Relaxed surfaces of CdSe2 (Pa-3)

Miller indices refer to the conventional cell with roughly a = 6.6 Å. A slab's termination, or an adsorbate's site, needn't be the most stable one. Unless it was free, the lattice is the bulk crystal's, which may come from another functional.

A (201) slab (16 Cd and 32 Se atoms), relaxed in r2SCAN+rVV10 with the first 20 atoms held:
48
Lattice="6.639 0 0 0 14.8453 0 0 0 25.9051" pbc="T T F"
Cd 0 2.969 10.726
Cd 3.32 10.392 10.726
Se 4.004 2.051 11.032
Se 2.635 13.055 11.293
Se 5.955 10.698 11.644
Se 0.684 6.856 11.904
Cd 3.32 5.938 12.21
Cd 0 13.361 12.21
Se 5.955 5.02 12.516
Se 0.684 1.179 12.777
Se 4.004 13.667 13.128
Se 2.635 9.825 13.389
Cd 3.32 1.485 13.695
Cd 0 8.907 13.695
Se 4.004 7.989 14.001
Se 2.635 4.148 14.262
Se 5.955 1.79 14.613
Se 0.684 12.794 14.873
Cd 0 4.454 15.179
Cd 3.32 11.876 15.179
Se 1.871 2.668 6.924
Se 5.718 5.156 7.534
Se 2.639 12.952 7.53
Se 6.453 2.911 8.004
Cd 3.151 4.63 8.049
Se 4.155 11.189 8.081
Se 2.459 7.208 8.243
Cd 0.048 12.266 8.496
Cd 6.559 7.104 9.327
Cd 3.729 14.567 9.335
Se 6.315 14.568 9.642
Se 0.643 9.955 9.809
Se 3.925 7.704 10.065
Se 2.586 3.9 10.589
Se 5.906 10.946 15.316
Se 0.605 7.141 15.84
Se 3.962 4.891 16.096
Se 2.996 0.277 16.263
Cd 0.409 0.278 16.57
Cd 3.24 7.741 16.578
Cd 3.368 2.579 17.409
Se 5.779 7.637 17.662
Se 0.835 3.656 17.824
Cd 6.471 10.215 17.856
Se 3.133 11.934 17.901
Se 5.959 1.893 18.375
Se 2.398 9.689 18.372
Se 5.19 12.177 18.981
